Relaxed surfaces of Sb4Se3S3 (P21/m)

Miller indices refer to the conventional cell with roughly a = 11.3 Å, b = 4.0 Å, c = 12.6 Å, beta = 91.0°. A slab's termination, or an adsorbate's site, needn't be the most stable one. Unless it was free, the lattice is the bulk crystal's, which may come from another functional.

A (001) slab (6 S, 8 Sb and 6 Se atoms), relaxed in r2SCAN+rVV10 with the first 6 atoms held:
20
Lattice="3.9128 0 0 0 11.3658 0 0 0 25.2304" pbc="T T F"
S 2.935 10.675 11.009
Sb 2.935 6.045 11.313
Se 0.978 7.879 12.113
Se 2.935 2.02 13.037
Sb 0.978 0.206 13.847
Se 0.978 4.958 14.017
Se 2.935 3.496 7.122
Sb 0.978 5.254 7.952
S 0.978 0.627 8.132
S 2.935 7.1 9.102
Sb 2.935 1.804 9.235
Sb 0.978 9.392 9.951
S 0.978 4.298 10.182
S 2.935 9.856 15.054
Sb 2.935 3.554 15.183
S 0.978 1.317 16.03
Sb 0.978 7.413 16.071
Sb 2.935 10.886 17.249
Se 2.935 6.131 17.303
Se 0.978 9.165 18.143

A (103) slab (18 S, 24 Sb and 18 Se atoms), relaxed in r2SCAN+rVV10:
60
Lattice="3.9128 0 0 0 36.3024 0 0 0 27.8512" pbc="T T F"
Se 2.935 29.81 7.334
S 0.978 26.573 7.744
Se 2.935 15.624 8.427
Sb 0.978 13.652 8.662
Sb 0.978 31.25 8.702
Sb 2.935 27.663 8.894
Sb 0.978 9.094 9.199
S 2.935 11.645 9.16
Se 2.935 7.361 9.544
Se 0.978 18.183 10.298
S 2.935 32.604 10.348
S 0.978 29.634 10.506
Se 2.935 4.124 10.844
Sb 2.935 16.495 10.936
S 0.978 1.084 11.031
S 0.978 13.895 11.085
Sb 2.935 11.863 11.596
Se 0.978 9.833 11.702
Sb 0.978 34.548 11.937
Sb 2.935 30.93 12.136
Sb 0.978 5.58 12.191
Se 2.935 26.384 12.241
Sb 2.935 1.993 12.412
Sb 0.978 24.438 12.432
Sb 0.978 19.852 13.014
S 2.935 22.366 13.006
S 2.935 35.316 13.372
Se 0.978 32.352 13.507
Se 2.935 18.21 13.714
S 2.935 6.852 13.881
S 0.978 3.889 13.97
Se 0.978 28.833 14.138
Se 2.935 14.691 14.344
S 0.978 11.727 14.479
S 0.978 24.677 14.845
Sb 2.935 27.191 14.837
Sb 0.978 8.747 15.439
Sb 2.935 22.605 15.42
Se 0.978 20.659 15.61
Sb 2.935 5.161 15.661
Sb 0.978 16.113 15.715
Sb 2.935 12.495 15.915
Se 2.935 0.907 16.149
Sb 0.978 35.18 16.255
S 2.935 9.656 16.821
S 2.935 33.148 16.766
Sb 0.978 30.548 16.915
Se 0.978 6.617 17.007
S 2.935 17.409 17.345
S 0.978 14.439 17.503
Se 2.935 28.86 17.553
Se 0.978 3.379 18.307
Sb 2.935 1.647 18.652
S 0.978 35.398 18.691
Sb 0.978 19.38 18.957
Sb 2.935 15.793 19.149
Sb 2.935 33.391 19.189
Se 0.978 31.419 19.424
S 2.935 20.47 20.107
Se 0.978 17.233 20.517

A (10-3) slab (18 S, 24 Sb and 18 Se atoms), relaxed in r2SCAN+rVV10 with the first 28 atoms held:
60
Lattice="3.9128 0 0 0 35.909 0 0 0 28.0624" pbc="T T F"
Sb 0.978 20.719 11.744
Sb 2.935 34.417 11.841
Se 2.935 22.714 11.894
Sb 0.978 2.14 11.995
Sb 2.935 26.772 12.309
Se 0.978 6.199 12.41
Sb 0.978 30.404 12.463
Sb 2.935 8.194 12.56
S 0.978 10.225 13.053
Sb 2.935 12.728 13.095
Se 2.935 0.695 13.36
Se 0.978 33.508 13.406
S 0.978 14.262 13.685
S 0.978 25.566 14.029
S 2.935 28.528 14.034
S 2.935 3.924 14.377
Se 0.978 17.49 14.702
Se 2.935 20.587 14.657
Sb 0.978 5.457 14.967
S 2.935 7.961 15.009
Sb 0.978 9.992 15.503
Sb 2.935 23.69 15.6
Se 2.935 11.987 15.652
Sb 0.978 27.323 15.753
Sb 2.935 16.046 16.067
Sb 0.978 19.678 16.221
Se 0.978 31.381 16.169
Sb 2.935 33.376 16.318
Se 0.978 3.373 7.256
Se 2.935 6.732 7.617
Sb 2.935 1.882 8.587
Se 0.978 16.887 8.648
Sb 0.978 5.489 8.846
Sb 2.935 18.854 8.854
S 0.978 20.906 9.309
Sb 2.935 23.444 9.381
S 0.978 25.005 9.738
S 0.978 0.492 10.193
S 2.935 3.472 10.409
S 2.935 14.53 10.613
Se 2.935 31.34 10.902
Se 0.978 28.221 10.959
Sb 0.978 16.067 11.181
S 2.935 18.665 11.278
S 0.978 35.43 16.785
Sb 2.935 2.119 16.881
Se 2.935 25.874 17.103
Se 0.978 22.755 17.16
S 0.978 3.656 17.45
S 0.978 14.714 17.654
S 2.935 17.694 17.869
S 2.935 29.09 18.324
Sb 0.978 30.651 18.681
S 2.935 33.189 18.753
Sb 2.935 12.697 19.216
Sb 0.978 35.241 19.208
Se 2.935 1.299 19.414
Sb 0.978 16.304 19.475
Se 0.978 11.454 20.446
Se 2.935 14.813 20.806

A (10-2) slab (12 S, 16 Sb and 12 Se atoms), relaxed in r2SCAN+rVV10 with the first 20 atoms held:
40
Lattice="3.9128 0 0 0 25.4615 0 0 0 27.4211" pbc="T T F"
S 0.978 1.211 11.084
Sb 2.935 13.838 12.056
Sb 2.935 9.274 12.196
Se 0.978 7.278 12.343
S 0.978 11.355 12.384
S 0.978 15.441 12.413
Se 2.935 21.841 12.44
Sb 0.978 3.203 12.531
Se 0.978 18.785 12.943
Sb 2.935 25.049 12.915
Se 2.935 1.976 14.094
Sb 0.978 21.173 14.122
Sb 2.935 17.557 14.506
S 2.935 5.319 14.624
Se 0.978 24.381 14.597
S 2.935 9.405 14.653
Se 2.935 13.482 14.694
Sb 0.978 11.487 14.841
Sb 0.978 6.923 14.981
S 2.935 19.549 15.953
Se 2.935 6.861 7.377
Se 0.978 3.52 7.662
Sb 0.978 5.896 8.833
Sb 2.935 2.287 9.233
S 2.935 4.188 10.724
S 0.978 16.587 16.3
Sb 2.935 3.922 17.386
Sb 2.935 24.737 17.463
Se 0.978 22.713 17.613
S 0.978 1.353 17.651
S 0.978 5.532 17.704
Sb 0.978 18.498 17.817
Sb 2.935 14.864 18.148
Se 2.935 17.206 19.352
Se 0.978 13.855 19.579
S 2.935 24.876 19.906
Se 2.935 3.477 20.003
S 2.935 20.703 20.033
Sb 0.978 1.491 20.083
Sb 0.978 22.299 20.187
